Relaxed surfaces of Li2SrO (P4/nmm)

Miller indices refer to the conventional cell with roughly a = 3.6 Å, c = 23.0 Å. A slab's termination, or an adsorbate's site, needn't be the most stable one. Unless it was free, the lattice is the bulk crystal's, which may come from another functional.

A (001) slab (8 Li, 4 O and 4 Sr atoms), relaxed in r2SCAN:
16
Lattice="3.6566 0 0 0 3.6566 0 0 0 35.4552" pbc="T T F"
Sr 2.742 2.742 7.619
O 0.914 0.914 7.751
Sr 0.914 0.914 10.168
O 2.742 2.742 10.158
Li 2.742 2.742 12.08
Li 0.914 0.914 13.882
Li 2.742 2.742 15.316
Li 0.914 0.914 16.99
Li 2.742 2.742 18.465
Li 0.914 0.914 20.139
Li 2.742 2.742 21.574
Li 0.914 0.914 23.376
O 0.914 0.914 25.297
Sr 2.742 2.742 25.287
O 2.742 2.742 27.704
Sr 0.914 0.914 27.837

A (001) slab (8 Li, 4 O and 4 Sr atoms), relaxed in r2SCAN:
16
Lattice="3.6566 0 0 0 3.6566 0 0 0 36.5704" pbc="T T F"
Li 2.742 2.742 7.691
Li 0.914 0.914 9.413
Li 2.742 2.742 10.753
Li 0.914 0.914 12.519
Sr 2.742 2.742 14.436
O 0.914 0.914 14.453
Sr 0.914 0.914 16.997
O 2.742 2.742 16.983
O 0.914 0.914 19.587
Sr 2.742 2.742 19.573
Sr 0.914 0.914 22.134
O 2.742 2.742 22.117
Li 2.742 2.742 24.051
Li 0.914 0.914 25.818
Li 2.742 2.742 27.157
Li 0.914 0.914 28.879

A (110) slab (32 Li, 16 O and 16 Sr atoms), relaxed in r2SCAN:
64
Lattice="5.1711 0 0 0 22.6331 0 0 0 23.1567" pbc="T T F"
Li 2.586 5.546 7.526
Li 0 17.087 7.526
Li 2.586 8.862 7.6
Li 0 13.771 7.6
Sr 2.586 1.249 7.716
Sr 0 3.714 7.717
Sr 2.586 18.92 7.717
Sr 0 21.384 7.716
O 0 1.277 7.818
O 2.586 3.72 7.805
O 0 18.913 7.805
O 2.586 21.357 7.818
Li 0 7.464 7.938
Li 0 10.532 7.883
Li 2.586 12.101 7.883
Li 2.586 15.169 7.938
Li 2.586 7.453 10.064
Li 0 15.18 10.064
O 0 3.813 10.247
Li 2.586 10.558 10.249
Li 0 12.075 10.249
O 2.586 18.821 10.247
Sr 0 1.275 10.303
O 2.586 1.294 10.26
Sr 2.586 3.832 10.273
Li 0 5.723 10.279
Li 2.586 16.91 10.279
Sr 0 18.801 10.273
O 0 21.339 10.26
Sr 2.586 21.358 10.303
Li 0 8.858 10.468
Li 2.586 13.775 10.468
Li 2.586 8.858 12.688
Li 0 13.775 12.688
O 0 1.294 12.897
Sr 2.586 1.275 12.854
Sr 0 3.832 12.884
O 2.586 3.813 12.909
Li 2.586 5.723 12.877
Li 0 10.558 12.908
Li 2.586 12.075 12.908
Li 0 16.91 12.877
O 0 18.821 12.909
Sr 2.586 18.801 12.884
O 2.586 21.339 12.897
Sr 0 21.358 12.854
Li 0 7.453 13.093
Li 2.586 15.18 13.093
Li 2.586 7.464 15.219
Li 0 15.169 15.219
O 2.586 1.277 15.338
Li 2.586 10.532 15.274
Li 0 12.101 15.274
O 0 21.357 15.338
Sr 0 1.249 15.441
O 0 3.72 15.352
Sr 2.586 3.714 15.439
Sr 0 18.92 15.439
O 2.586 18.913 15.352
Sr 2.586 21.384 15.441
Li 0 5.546 15.631
Li 0 8.862 15.557
Li 2.586 13.771 15.557
Li 2.586 17.087 15.631

A (111) slab (32 Li, 16 O and 16 Sr atoms), relaxed in r2SCAN with the first 25 atoms held:
64
Lattice="5.1711 0 0 2.5856 22.7803 0 0 0 25.5192" pbc="T T F"
Li 5.171 13.206 10.818
Li 2.586 14.574 10.974
Li 5.171 16.315 11.173
Sr 2.586 18.22 11.391
O 5.171 18.242 11.393
O 2.586 20.753 11.68
Sr 5.171 20.766 11.681
Sr 5.171 0.547 11.974
O 2.586 0.56 11.976
Sr 2.586 3.093 12.265
O 5.171 3.071 12.262
Li 5.171 4.998 12.483
Li 2.586 6.739 12.681
Li 5.171 8.107 12.838
Li 2.586 9.783 13.029
Li 5.171 11.236 13.195
Li 2.586 12.913 13.387
Li 5.171 14.28 13.543
Li 2.586 16.022 13.742
O 2.586 17.948 13.962
Sr 5.171 17.927 13.96
O 5.171 20.46 14.249
Sr 2.586 20.473 14.25
Sr 2.586 0.254 14.543
O 5.171 0.266 14.544
Li 5.171 8.091 7.879
Li 2.586 10.07 7.996
Li 5.171 11.658 8.218
Li 2.586 13.441 8.291
Li 5.171 14.87 8.514
Li 2.586 16.821 8.471
Sr 5.171 18.634 8.861
O 2.586 18.612 8.953
Sr 2.586 21.088 9.139
O 5.171 21.052 9.223
Sr 2.586 0.808 9.421
O 5.171 0.817 9.513
Li 2.586 5.103 9.564
Sr 5.171 3.264 9.695
O 2.586 3.251 9.8
Li 2.586 8.194 10.188
Li 5.171 6.893 10.355
Li 5.171 9.929 10.461
Li 2.586 11.475 10.598
Sr 5.171 2.78 14.844
O 2.586 2.767 14.916
Li 2.586 4.671 15.157
Li 2.586 7.819 15.162
Li 5.171 6.414 15.454
Li 5.171 9.432 15.645
Li 2.586 10.91 15.682
Li 5.171 12.648 15.931
Li 2.586 14.028 16.007
O 5.171 17.76 16.425
Li 5.171 15.917 16.508
Sr 2.586 17.76 16.516
O 2.586 20.194 16.709
Sr 5.171 20.208 16.801
O 5.171 22.724 17.004
Sr 2.586 22.698 17.091
O 5.171 2.386 17.296
Sr 2.586 2.359 17.398
Li 2.586 6.369 17.675
Li 5.171 4.157 17.784

A (112) slab (40 Li, 20 O and 20 Sr atoms), relaxed in r2SCAN with the first 32 atoms held:
80
Lattice="5.1711 0 0 0 23.2164 0 0 0 28.0523" pbc="T T F"
Li 2.586 9.73 11.668
Sr 0 21.881 11.793
O 2.586 21.894 11.795
Li 0 11.374 12.044
O 0 1.142 12.359
Sr 2.586 1.163 12.363
Li 2.586 12.716 12.351
Li 0 14.425 12.741
Li 0 3.032 12.79
Li 2.586 4.741 13.181
O 0 16.315 13.173
Sr 2.586 16.294 13.168
Li 0 6.083 13.487
Sr 0 18.792 13.739
O 2.586 18.78 13.736
Li 2.586 7.728 13.863
Li 0 9.154 14.189
O 0 21.318 14.316
Sr 2.586 21.305 14.313
Li 2.586 10.798 14.565
Sr 0 0.587 14.884
O 2.586 0.566 14.879
Li 0 12.14 14.871
Li 2.586 2.456 15.311
Li 2.586 13.849 15.262
Li 0 4.165 15.701
Sr 0 15.719 15.689
O 2.586 15.739 15.694
Li 2.586 5.507 16.008
O 0 18.204 16.257
Sr 2.586 18.216 16.26
Li 0 7.152 16.384
Li 0 15.704 7.73
Li 2.586 5.545 8.137
O 0 17.478 8.237
Sr 2.586 17.567 8.187
Li 0 7.143 8.573
Sr 0 19.962 8.729
O 2.586 19.905 8.815
Li 2.586 8.741 8.941
Li 0 10.257 9.318
Sr 2.586 22.417 9.281
Li 2.586 12.081 9.396
O 0 22.405 9.368
Sr 0 1.613 9.799
O 2.586 1.553 9.95
Li 0 13.33 9.896
Li 2.586 3.393 10.069
Li 2.586 15.051 10.178
Li 0 5.182 10.594
O 2.586 16.921 10.61
Sr 0 16.894 10.672
Li 2.586 6.55 10.872
O 0 19.368 11.199
Sr 2.586 19.388 11.252
Li 0 8.224 11.381
Li 2.586 8.657 16.671
Sr 0 20.71 16.8
O 2.586 20.73 16.853
Li 0 10.331 17.18
O 0 23.176 17.442
Sr 2.586 23.204 17.38
Li 2.586 11.699 17.458
Li 0 1.83 17.874
Li 0 13.488 17.983
O 0 15.328 18.102
Li 2.586 3.551 18.156
Sr 2.586 15.269 18.254
Li 0 4.8 18.657
Li 2.586 6.624 18.735
O 2.586 17.693 18.684
Sr 0 17.681 18.771
Li 0 8.141 19.112
O 0 20.192 19.237
Sr 2.586 20.136 19.323
Li 2.586 9.738 19.479
O 2.586 22.62 19.815
Li 0 11.337 19.915
Sr 0 22.531 19.865
Li 2.586 1.177 20.322
